Relaxed structures from a DFT study of these cases:
- Mo(C6H6)2 adsorbed on a full inhibitor layer of acetylacetone (enol) (bound by Hacac → C5H7O2* + ½ H2; 3.4 per nm²) on bare TiN(100)
- the reaction [C5H7O2]* + Mo(C6H6)2 → [C5H7O2]Mo(C6H6)* + C6H6 at a full inhibitor layer of acetylacetone (enol) (bound by Hacac → C5H7O2* + ½ H2; 3.4 per nm²) on bare TiN(100)
- the reaction Mo(C6H6)2 → C12H11Mo* + H* (by C-H scission, on the surface's metal atoms) at a full inhibitor layer of acetylacetone (enol) (bound by Hacac → C5H7O2* + ½ H2; 3.4 per nm²) on bare TiN(100)
- Mo(C6H6)2 adsorbed on a full inhibitor layer of acetylacetone (enol) (bound by Hacac → C5H7O2* + ½ H2; 3.4 per nm²), less one molecule per cell, on bare TiN(100)
- the reaction [C5H7O2]* + Mo(C6H6)2 → [C5H7O2]Mo(C6H6)* + C6H6 at a full inhibitor layer of acetylacetone (enol) (bound by Hacac → C5H7O2* + ½ H2; 3.4 per nm²), less one molecule per cell, on bare TiN(100)
- the reaction Mo(C6H6)2 → C12H11Mo* + H* (by C-H scission, on the surface's metal atoms) at a full inhibitor layer of acetylacetone (enol) (bound by Hacac → C5H7O2* + ½ H2; 3.4 per nm²), less one molecule per cell, on bare TiN(100)

They can include metastable forms and reference structures, such as a clean host or a free molecule. Learned potentials proposed many of the starting structures, and made any amorphous part.

A slab (C42H54MoN80O12Ti80), relaxed in r2SCAN+rVV10 with the first 80 atoms held:
269
Lattice="13.3585 0 0 0 13.3585 0 0 0 30" pbc="T T F"
N 0 0 6
N 6.679 0 6
Ti 4.676 0.668 6
Ti 11.355 0.668 6
N 2.672 1.336 6
N 9.351 1.336 6
Ti 0.668 2.004 6
Ti 7.347 2.004 6
N 5.343 2.672 6
N 12.023 2.672 6
Ti 3.34 3.34 6
Ti 10.019 3.34 6
N 1.336 4.008 6
N 8.015 4.008 6
Ti 6.011 4.676 6
Ti 12.691 4.676 6
N 4.008 5.343 6
N 10.687 5.343 6
Ti 2.004 6.011 6
Ti 8.683 6.011 6
N 0 6.679 6
N 6.679 6.679 6
Ti 4.676 7.347 6
Ti 11.355 7.347 6
N 2.672 8.015 6
N 9.351 8.015 6
Ti 0.668 8.683 6
Ti 7.347 8.683 6
N 5.343 9.351 6
N 12.023 9.351 6
Ti 3.34 10.019 6
Ti 10.019 10.019 6
N 1.336 10.687 6
N 8.015 10.687 6
Ti 6.011 11.355 6
Ti 12.691 11.355 6
N 4.008 12.023 6
N 10.687 12.023 6
Ti 2.004 12.691 6
Ti 8.683 12.691 6
Ti 0 0 8.112
Ti 6.679 0 8.112
N 4.676 0.668 8.112
N 11.355 0.668 8.112
Ti 2.672 1.336 8.112
Ti 9.351 1.336 8.112
N 0.668 2.004 8.112
N 7.347 2.004 8.112
Ti 5.343 2.672 8.112
Ti 12.023 2.672 8.112
N 3.34 3.34 8.112
N 10.019 3.34 8.112
Ti 1.336 4.008 8.112
Ti 8.015 4.008 8.112
N 6.011 4.676 8.112
N 12.691 4.676 8.112
Ti 4.008 5.343 8.112
Ti 10.687 5.343 8.112
N 2.004 6.011 8.112
N 8.683 6.011 8.112
Ti 0 6.679 8.112
Ti 6.679 6.679 8.112
N 4.676 7.347 8.112
N 11.355 7.347 8.112
Ti 2.672 8.015 8.112
Ti 9.351 8.015 8.112
N 0.668 8.683 8.112
N 7.347 8.683 8.112
Ti 5.343 9.351 8.112
Ti 12.023 9.351 8.112
N 3.34 10.019 8.112
N 10.019 10.019 8.112
Ti 1.336 10.687 8.112
Ti 8.015 10.687 8.112
N 6.011 11.355 8.112
N 12.691 11.355 8.112
Ti 4.008 12.023 8.112
Ti 10.687 12.023 8.112
N 2.004 12.691 8.112
N 8.683 12.691 8.112
N 0.001 0.002 10.245
N 6.678 0.003 10.245
Ti 4.644 0.654 10.223
Ti 11.323 0.658 10.218
Ti 0.697 2.005 10.237
Ti 7.37 2.009 10.237
N 5.342 2.669 10.232
N 12.022 2.672 10.236
Ti 3.311 3.331 10.235
Ti 9.984 3.338 10.23
Ti 6.048 4.679 10.218
Ti 12.725 4.684 10.218
N 4.01 5.34 10.232
N 10.688 5.341 10.241
Ti 1.98 6.018 10.213
Ti 8.66 6.017 10.223
Ti 4.673 7.354 10.221
Ti 11.35 7.353 10.23
Ti 0.694 8.667 10.218
Ti 7.377 8.672 10.223
N 5.345 9.353 10.24
N 12.022 9.352 10.241
Ti 3.315 10.04 10.222
Ti 9.992 10.035 10.226
Ti 6.015 11.353 10.234
Ti 12.696 11.351 10.236
Ti 2.025 12.682 10.229
Ti 8.7 12.68 10.231
N 2.671 1.33 10.279
N 9.349 1.332 10.258
N 1.336 4.007 10.26
N 8.014 4.009 10.271
N 6.674 6.685 10.253
N 13.35 6.684 10.257
N 2.679 8.016 10.252
N 9.358 8.015 10.259
N 1.329 10.686 10.262
N 8.009 10.688 10.27
N 4.013 12.018 10.264
N 10.694 12.018 10.259
Ti 5.343 2.674 12.216
Ti 12.028 2.67 12.206
Ti 10.689 5.349 12.216
Ti 4.008 5.351 12.203
Ti 5.345 9.355 12.218
Ti 12.02 9.353 12.221
Ti 6.676 13.348 12.229
Ti 0.001 13.351 12.224
N 4.687 0.672 12.318
N 11.379 0.677 12.309
N 3.351 3.343 12.344
N 10.03 3.347 12.343
N 5.987 4.676 12.311
N 12.666 4.671 12.325
N 2.021 6.009 12.271
N 8.695 6.004 12.297
N 4.678 7.347 12.303
N 11.357 7.345 12.319
N 0.658 8.686 12.285
N 7.338 8.695 12.298
N 3.357 10.007 12.292
N 10.036 10.012 12.302
N 6.015 11.356 12.343
N 12.697 11.356 12.338
N 1.987 12.694 12.328
N 8.666 12.693 12.31
Ti 2.679 1.338 12.394
Ti 9.333 1.35 12.382
N 0.657 1.995 12.381
N 7.328 1.994 12.364
Ti 1.345 4.013 12.404
Ti 8.005 4.021 12.438
Ti 0.002 6.68 12.403
Ti 6.676 6.681 12.398
Ti 2.676 8.007 12.405
Ti 9.351 8.009 12.416
Ti 1.331 10.668 12.419
Ti 8.026 10.673 12.442
Ti 10.678 12.038 12.392
Ti 3.99 12.027 12.457
O 6.634 6.723 14.335
O 2.711 7.924 14.336
O 9.564 1.19 14.374
H 5.409 3.209 14.404
O 7.864 4.132 14.443
O 1.246 4.251 14.36
O 13.337 6.79 14.377
O 9.377 7.967 14.365
O 1.462 10.54 14.375
O 8.173 10.614 14.409
O 3.999 12.011 14.358
O 10.776 12.005 14.387
O 3.042 1.18 14.689
H 11.601 3.277 14.831
H 3.748 3.575 14.94
C 4.234 1.517 15.143
C 4.626 2.962 15.141
C 10.508 1.466 15.18
H 9.908 3.517 15.196
H 0.046 2.082 15.252
C 0.583 4.118 15.439
C 4.72 12.465 15.363
C 11.317 12.482 15.43
C 5.142 0.46 15.471
C 10.774 2.918 15.457
C 1.947 10.491 15.547
H 6.142 10.889 15.486
C 7.456 4.221 15.646
C 6.505 6.537 15.58
C 13.171 6.486 15.594
C 2.734 8.111 15.59
C 9.431 8.183 15.613
C 8.63 10.569 15.595
H 12.786 10.982 15.732
H 1.559 12.587 15.745
C 11.294 0.479 15.792
H 5.295 8.275 15.849
H 8.145 12.643 15.838
H 6.062 0.714 15.99
H 7.891 2.146 15.953
C 0.525 2.737 15.987
H 3.859 6.336 16.001
H 10.501 6.366 15.992
H 1.531 2.334 16.097
H 5.076 3.272 16.079
C 13.324 5.184 16.104
H 12.055 8.25 16.066
C 5.39 11.359 16.127
C 6.8 5.323 16.213
C 2.471 9.354 16.178
C 9.17 9.426 16.204
C 12 11.478 16.306
H 2.165 6.248 16.445
C 3.037 6.908 16.437
C 6.078 7.731 16.381
H 4.653 10.588 16.359
C 1.858 11.747 16.376
C 8.513 11.813 16.44
H 11.088 3.094 16.487
C 9.76 7.001 16.482
C 12.828 7.621 16.514
H 6.93 8.412 16.473
H 11.924 0.778 16.621
C 7.754 3.048 16.55
H 8.858 6.398 16.617
H 0.357 8.25 16.625
H 11.276 10.701 16.564
Mo 3.39 0.422 16.941
H 13.34 2.681 16.928
H 2.87 11.846 16.858
H 9.478 12.092 16.863
H 5.847 11.709 17.049
H 8.679 3.229 17.105
H 12.965 5 17.11
H 2.666 9.444 17.242
H 1.153 11.633 17.197
H 12.407 11.921 17.213
H 6.97 2.905 17.294
H 6.588 5.262 17.275
H 9.361 9.503 17.27
H 7.845 11.638 17.284
H 5.738 7.46 17.378
H 3.281 7.176 17.465
H 10.12 7.303 17.465
H 12.512 7.28 17.498
H 2.65 3.251 17.748
H 5.068 2.713 17.921
C 2.961 2.271 18.093
C 4.343 1.981 18.255
C 2 1.302 18.523
H 0.943 1.529 18.521
H 5.854 0.462 18.632
C 4.794 0.688 18.614
C 2.462 0.067 19.019
C 3.838 13.057 18.987
H 1.728 12.654 19.234
H 4.159 12.069 19.291
H 9.101 4.952 19.601
H 8.42 7.331 19.579
C 8.064 5.221 19.768
C 7.683 6.557 19.756
H 7.411 3.186 20
C 7.114 4.229 19.988
C 6.352 6.902 19.964
H 6.055 7.944 19.954
C 5.782 4.572 20.189
C 5.4 5.91 20.174
H 4.362 6.177 20.332
H 5.042 3.798 20.355

A slab (C36H48MoN80O12Ti80), relaxed in r2SCAN+rVV10 with the first 80 atoms held:
257
Lattice="13.3585 0 0 0 13.3585 0 0 0 30" pbc="T T F"
N 0 0 6
N 6.679 0 6
Ti 4.676 0.668 6
Ti 11.355 0.668 6
N 2.672 1.336 6
N 9.351 1.336 6
Ti 0.668 2.004 6
Ti 7.347 2.004 6
N 5.343 2.672 6
N 12.023 2.672 6
Ti 3.34 3.34 6
Ti 10.019 3.34 6
N 1.336 4.008 6
N 8.015 4.008 6
Ti 6.011 4.676 6
Ti 12.691 4.676 6
N 4.008 5.343 6
N 10.687 5.343 6
Ti 2.004 6.011 6
Ti 8.683 6.011 6
N 0 6.679 6
N 6.679 6.679 6
Ti 4.676 7.347 6
Ti 11.355 7.347 6
N 2.672 8.015 6
N 9.351 8.015 6
Ti 0.668 8.683 6
Ti 7.347 8.683 6
N 5.343 9.351 6
N 12.023 9.351 6
Ti 3.34 10.019 6
Ti 10.019 10.019 6
N 1.336 10.687 6
N 8.015 10.687 6
Ti 6.011 11.355 6
Ti 12.691 11.355 6
N 4.008 12.023 6
N 10.687 12.023 6
Ti 2.004 12.691 6
Ti 8.683 12.691 6
Ti 0 0 8.112
Ti 6.679 0 8.112
N 4.676 0.668 8.112
N 11.355 0.668 8.112
Ti 2.672 1.336 8.112
Ti 9.351 1.336 8.112
N 0.668 2.004 8.112
N 7.347 2.004 8.112
Ti 5.343 2.672 8.112
Ti 12.023 2.672 8.112
N 3.34 3.34 8.112
N 10.019 3.34 8.112
Ti 1.336 4.008 8.112
Ti 8.015 4.008 8.112
N 6.011 4.676 8.112
N 12.691 4.676 8.112
Ti 4.008 5.343 8.112
Ti 10.687 5.343 8.112
N 2.004 6.011 8.112
N 8.683 6.011 8.112
Ti 0 6.679 8.112
Ti 6.679 6.679 8.112
N 4.676 7.347 8.112
N 11.355 7.347 8.112
Ti 2.672 8.015 8.112
Ti 9.351 8.015 8.112
N 0.668 8.683 8.112
N 7.347 8.683 8.112
Ti 5.343 9.351 8.112
Ti 12.023 9.351 8.112
N 3.34 10.019 8.112
N 10.019 10.019 8.112
Ti 1.336 10.687 8.112
Ti 8.015 10.687 8.112
N 6.011 11.355 8.112
N 12.691 11.355 8.112
Ti 4.008 12.023 8.112
Ti 10.687 12.023 8.112
N 2.004 12.691 8.112
N 8.683 12.691 8.112
N 0.001 0.002 10.245
N 6.677 0.003 10.244
Ti 4.643 0.654 10.223
Ti 11.323 0.658 10.217
Ti 0.697 2.005 10.237
Ti 7.37 2.009 10.236
N 5.342 2.669 10.232
N 12.022 2.672 10.236
Ti 3.311 3.331 10.234
Ti 9.984 3.339 10.23
Ti 6.048 4.68 10.219
Ti 12.724 4.684 10.218
N 4.01 5.34 10.232
N 10.687 5.341 10.241
Ti 1.98 6.018 10.213
Ti 8.659 6.017 10.224
Ti 4.674 7.354 10.221
Ti 11.35 7.353 10.231
Ti 0.693 8.668 10.218
Ti 7.376 8.672 10.224
N 5.345 9.353 10.24
N 12.022 9.352 10.241
Ti 3.315 10.041 10.221
Ti 9.992 10.036 10.226
Ti 6.015 11.353 10.234
Ti 12.696 11.352 10.236
Ti 2.025 12.683 10.229
Ti 8.7 12.68 10.23
N 2.671 1.331 10.279
N 9.349 1.333 10.258
N 1.336 4.008 10.259
N 8.014 4.009 10.271
N 6.674 6.685 10.256
N 13.35 6.684 10.257
N 2.679 8.017 10.252
N 9.357 8.015 10.259
N 1.33 10.687 10.262
N 8.008 10.688 10.27
N 4.013 12.018 10.264
N 10.694 12.018 10.259
Ti 5.343 2.674 12.215
Ti 12.027 2.671 12.206
Ti 10.688 5.349 12.216
Ti 4.007 5.351 12.203
Ti 5.345 9.356 12.218
Ti 12.02 9.353 12.221
Ti 6.676 13.348 12.229
Ti 0.002 13.351 12.224
N 4.687 0.673 12.318
N 11.379 0.678 12.309
N 3.35 3.344 12.344
N 10.03 3.347 12.342
N 5.986 4.676 12.313
N 12.665 4.672 12.326
N 2.02 6.009 12.27
N 8.693 6.004 12.3
N 4.678 7.347 12.303
N 11.356 7.345 12.319
N 0.658 8.687 12.285
N 7.337 8.694 12.299
N 3.357 10.008 12.291
N 10.036 10.013 12.301
N 6.014 11.356 12.343
N 12.697 11.357 12.339
N 1.987 12.694 12.328
N 8.666 12.694 12.31
Ti 2.679 1.339 12.399
Ti 9.333 1.35 12.381
N 0.657 1.995 12.38
N 7.328 1.994 12.362
Ti 1.344 4.014 12.403
Ti 8.003 4.02 12.436
Ti 0.002 6.681 12.404
Ti 6.673 6.68 12.404
Ti 2.676 8.007 12.403
Ti 9.349 8.009 12.415
Ti 1.331 10.668 12.421
Ti 8.026 10.674 12.442
Ti 10.678 12.038 12.392
Ti 3.989 12.028 12.457
O 6.623 6.726 14.35
O 2.715 7.921 14.33
O 9.561 1.195 14.373
H 5.367 3.234 14.399
O 7.856 4.121 14.442
O 1.247 4.259 14.357
O 13.339 6.797 14.379
O 9.378 7.975 14.36
O 1.468 10.537 14.376
O 8.175 10.617 14.409
O 3.998 12.018 14.357
O 10.776 12.011 14.387
O 3.03 1.188 14.676
H 11.59 3.288 14.831
H 3.721 3.588 14.976
C 4.216 1.528 15.146
C 10.504 1.473 15.179
H 0.028 2.093 15.235
C 4.604 2.974 15.152
H 9.898 3.522 15.199
C 0.58 4.124 15.434
C 4.714 12.477 15.363
C 11.319 12.491 15.428
C 5.128 0.474 15.474
C 10.766 2.925 15.459
C 1.956 10.486 15.547
H 6.148 10.913 15.488
C 7.459 4.208 15.648
C 6.52 6.536 15.598
C 13.178 6.493 15.597
C 2.746 8.107 15.585
C 9.445 8.191 15.608
C 8.64 10.575 15.593
H 12.79 10.992 15.724
C 11.293 0.488 15.79
H 1.543 12.576 15.759
H 8.162 12.65 15.834
H 7.886 2.131 15.946
H 5.301 8.26 15.923
H 6.044 0.73 15.996
C 0.513 2.74 15.973
H 3.888 6.343 15.994
H 10.552 6.4 15.99
H 1.516 2.328 16.08
H 5.075 3.272 16.083
C 13.329 5.19 16.104
H 12.083 8.27 16.072
C 5.392 11.376 16.128
C 6.822 5.317 16.222
C 2.486 9.349 16.174
C 9.189 9.435 16.199
C 12.009 11.491 16.303
H 2.189 6.232 16.417
C 3.053 6.902 16.426
C 6.117 7.727 16.416
H 4.661 10.599 16.358
C 1.861 11.736 16.383
C 8.521 11.818 16.438
C 7.748 3.028 16.548
H 11.081 3.101 16.487
C 9.781 7.007 16.468
C 12.844 7.628 16.521
H 6.962 8.42 16.463
H 11.922 0.787 16.619
H 8.893 6.377 16.558
H 0.381 8.243 16.643
H 11.288 10.715 16.572
Mo 3.37 0.427 16.938
H 13.329 2.683 16.915
H 2.877 11.846 16.856
H 9.482 12.09 16.873
H 8.67 3.201 17.109
H 12.97 5.005 17.11
H 5.844 11.729 17.051
H 2.682 9.438 17.238
H 1.167 11.607 17.21
H 12.425 11.939 17.204
H 6.956 2.877 17.281
H 6.624 5.255 17.286
H 9.385 9.512 17.263
H 7.843 11.643 17.274
H 5.826 7.459 17.431
H 3.281 7.165 17.459
H 10.101 7.299 17.467
H 12.516 7.284 17.501
H 2.586 3.248 17.769
H 5.011 2.743 17.944
C 2.91 2.268 18.1
C 4.294 1.999 18.268
C 1.959 1.282 18.51
H 0.897 1.487 18.488
H 5.823 0.493 18.638
C 4.761 0.708 18.615
C 2.436 0.056 19.015
C 3.815 13.067 18.99
H 1.713 12.633 19.229
H 4.149 12.089 19.312

A slab (C37H47MoN80O10Ti80), relaxed in r2SCAN+rVV10 with the first 80 atoms held:
255
Lattice="13.3585 0 0 0 13.3585 0 0 0 30" pbc="T T F"
N 0 0 6
N 6.679 0 6
Ti 4.676 0.668 6
Ti 11.355 0.668 6
N 2.672 1.336 6
N 9.351 1.336 6
Ti 0.668 2.004 6
Ti 7.347 2.004 6
N 5.343 2.672 6
N 12.023 2.672 6
Ti 3.34 3.34 6
Ti 10.019 3.34 6
N 1.336 4.008 6
N 8.015 4.008 6
Ti 6.011 4.676 6
Ti 12.691 4.676 6
N 4.008 5.343 6
N 10.687 5.343 6
Ti 2.004 6.011 6
Ti 8.683 6.011 6
N 0 6.679 6
N 6.679 6.679 6
Ti 4.676 7.347 6
Ti 11.355 7.347 6
N 2.672 8.015 6
N 9.351 8.015 6
Ti 0.668 8.683 6
Ti 7.347 8.683 6
N 5.343 9.351 6
N 12.023 9.351 6
Ti 3.34 10.019 6
Ti 10.019 10.019 6
N 1.336 10.687 6
N 8.015 10.687 6
Ti 6.011 11.355 6
Ti 12.691 11.355 6
N 4.008 12.023 6
N 10.687 12.023 6
Ti 2.004 12.691 6
Ti 8.683 12.691 6
Ti 0 0 8.112
Ti 6.679 0 8.112
N 4.676 0.668 8.112
N 11.355 0.668 8.112
Ti 2.672 1.336 8.112
Ti 9.351 1.336 8.112
N 0.668 2.004 8.112
N 7.347 2.004 8.112
Ti 5.343 2.672 8.112
Ti 12.023 2.672 8.112
N 3.34 3.34 8.112
N 10.019 3.34 8.112
Ti 1.336 4.008 8.112
Ti 8.015 4.008 8.112
N 6.011 4.676 8.112
N 12.691 4.676 8.112
Ti 4.008 5.343 8.112
Ti 10.687 5.343 8.112
N 2.004 6.011 8.112
N 8.683 6.011 8.112
Ti 0 6.679 8.112
Ti 6.679 6.679 8.112
N 4.676 7.347 8.112
N 11.355 7.347 8.112
Ti 2.672 8.015 8.112
Ti 9.351 8.015 8.112
N 0.668 8.683 8.112
N 7.347 8.683 8.112
Ti 5.343 9.351 8.112
Ti 12.023 9.351 8.112
N 3.34 10.019 8.112
N 10.019 10.019 8.112
Ti 1.336 10.687 8.112
Ti 8.015 10.687 8.112
N 6.011 11.355 8.112
N 12.691 11.355 8.112
Ti 4.008 12.023 8.112
Ti 10.687 12.023 8.112
N 2.004 12.691 8.112
N 8.683 12.691 8.112
N 0 0.001 10.243
N 6.677 0.005 10.242
Ti 4.641 0.662 10.224
Ti 11.319 0.652 10.226
Ti 0.699 2.005 10.229
Ti 7.376 2.011 10.235
N 5.342 2.675 10.24
N 12.022 2.668 10.237
Ti 3.31 3.335 10.238
Ti 9.99 3.33 10.232
Ti 6.042 4.693 10.224
Ti 12.722 4.681 10.215
N 4.007 5.341 10.247
N 10.688 5.338 10.241
Ti 1.98 6.022 10.232
Ti 8.658 5.998 10.213
Ti 11.379 7.34 10.222
Ti 4.67 7.35 10.235
N 9.36 8.014 10.234
Ti 0.694 8.674 10.227
Ti 7.343 8.657 10.204
N 12.03 9.349 10.237
N 5.339 9.351 10.239
Ti 3.321 10.028 10.229
Ti 10.027 10.047 10.207
N 8.01 10.689 10.236
Ti 5.989 11.361 10.223
Ti 12.696 11.35 10.229
Ti 2.031 12.682 10.23
Ti 8.711 12.707 10.219
N 2.671 1.334 10.271
N 9.351 1.338 10.269
N 1.336 4.01 10.265
N 8.013 4.006 10.263
N -0.001 6.683 10.258
N 6.671 6.682 10.254
N 2.677 8.014 10.269
N 1.333 10.687 10.264
N 4.01 12.019 10.263
N 10.695 12.021 10.258
Ti 5.338 2.675 12.215
Ti 12.011 2.669 12.209
Ti 10.684 5.35 12.221
Ti 4.008 5.357 12.231
Ti 9.353 8.018 12.208
Ti 5.353 9.345 12.224
Ti 12.02 9.351 12.221
Ti 8.021 10.682 12.209
Ti 13.354 13.346 12.219
Ti 6.679 13.352 12.219
N 4.698 0.675 12.329
N 11.377 0.669 12.334
N 0.65 1.994 12.334
N 7.327 1.998 12.347
N 5.988 4.677 12.319
N 12.662 4.671 12.297
N 2.017 6.005 12.318
N 8.709 6.024 12.318
N 4.681 7.345 12.347
N 11.333 7.352 12.349
N 0.655 8.685 12.297
N 7.363 8.705 12.326
N 3.357 10.009 12.305
N 10.013 9.995 12.335
N 12.688 11.352 12.328
N 1.989 12.694 12.309
N 8.661 12.679 12.322
Ti 2.67 1.326 12.433
Ti 9.353 1.327 12.434
N 3.353 3.353 12.37
N 10.034 3.354 12.362
Ti 1.338 3.998 12.396
Ti 8.022 4.006 12.393
Ti 0.01 6.674 12.394
Ti 6.709 6.681 12.386
Ti 2.675 8.025 12.437
Ti 1.341 10.684 12.426
N 6.038 11.345 12.352
Ti 4.005 12.02 12.414
Ti 10.682 12.02 12.412
O 2.753 1.259 14.428
O 9.458 1.261 14.418
O 1 4.112 14.392
O 7.742 4.194 14.4
O 13.263 6.727 14.386
O 6.78 6.852 14.398
O 2.592 8.058 14.395
O 1.331 10.647 14.366
O 4.037 12.033 14.373
O 10.612 11.961 14.375
H 12.087 2.171 14.803
H 5.386 2.402 14.83
H 0.427 1.781 15.126
C 13.353 3.887 15.136
H 7.055 1.905 15.15
C 6.745 4.031 15.169
C 12.971 2.45 15.398
C 6.284 2.621 15.428
C 12.636 6.262 15.388
C 6.18 6.44 15.439
C 9.745 1.132 15.648
C 3.223 1.247 15.61
C 2.221 8.104 15.609
C 1.297 10.442 15.618
C 10.465 12.089 15.628
C 4.283 12.327 15.58
C 12.58 4.901 15.723
H 11.089 7.694 15.661
H 4.794 8.022 15.682
H 3.105 3.369 15.825
C 6.052 5.087 15.783
H 5.897 10.962 15.839
H 9.849 3.245 15.898
H 3.167 6.219 15.974
H 13.263 12.016 15.994
H 11.576 10.324 16.112
C 3.932 0.183 16.186
C 11.924 7.273 16.232
C 1.678 9.241 16.232
H 9.835 10.153 16.246
C 5.563 7.522 16.278
C 10.139 13.292 16.263
H 12.671 2.298 16.437
C 2.971 2.478 16.442
H 1.467 6.265 16.398
C 2.393 6.845 16.418
H 12.616 8.094 16.436
H 4.348 10.386 16.444
C 10.668 10.837 16.438
C 4.993 11.267 16.376
C 0.807 11.598 16.447
H 1.566 12.388 16.433
C 9.615 2.367 16.501
H 5.974 2.477 16.464
H 11.888 4.616 16.507
H 6.321 8.274 16.507
H 5.374 4.833 16.589
H 1.933 2.492 16.784
H 8.222 7.435 16.842
H 8.587 2.484 16.856
H 8.758 5.022 16.969
H 4.233 0.31 17.218
H 11.542 6.861 17.162
H 5.13 7.157 17.206
H 3.617 2.519 17.319
H 1.517 9.172 17.301
H 10.202 13.305 17.345
H 10.267 2.319 17.373
H 5.258 11.597 17.379
H 2.633 7.06 17.461
H 10.72 11.03 17.509
H 0.607 11.319 17.481
C 9.142 5.692 17.729
C 8.822 7.068 17.664
H 9.034 9.01 18.611
H 5.356 5.521 18.713
C 9.296 7.96 18.656
H 10.187 4.151 18.849
C 9.95 5.206 18.786
C 5.955 5.715 19.594
H 5.533 7.845 19.62
Mo 8.169 6.279 19.714
C 10.105 7.475 19.713
H 6.596 3.651 19.801
C 10.436 6.098 19.775
C 6.052 7.029 20.111
C 6.655 4.652 20.214
H 10.461 8.153 20.48
H 11.045 5.724 20.59
C 6.837 7.279 21.264
C 7.439 4.901 21.368
H 6.92 8.286 21.658
H 7.985 4.092 21.839
C 7.522 6.213 21.896
H 8.128 6.405 22.773
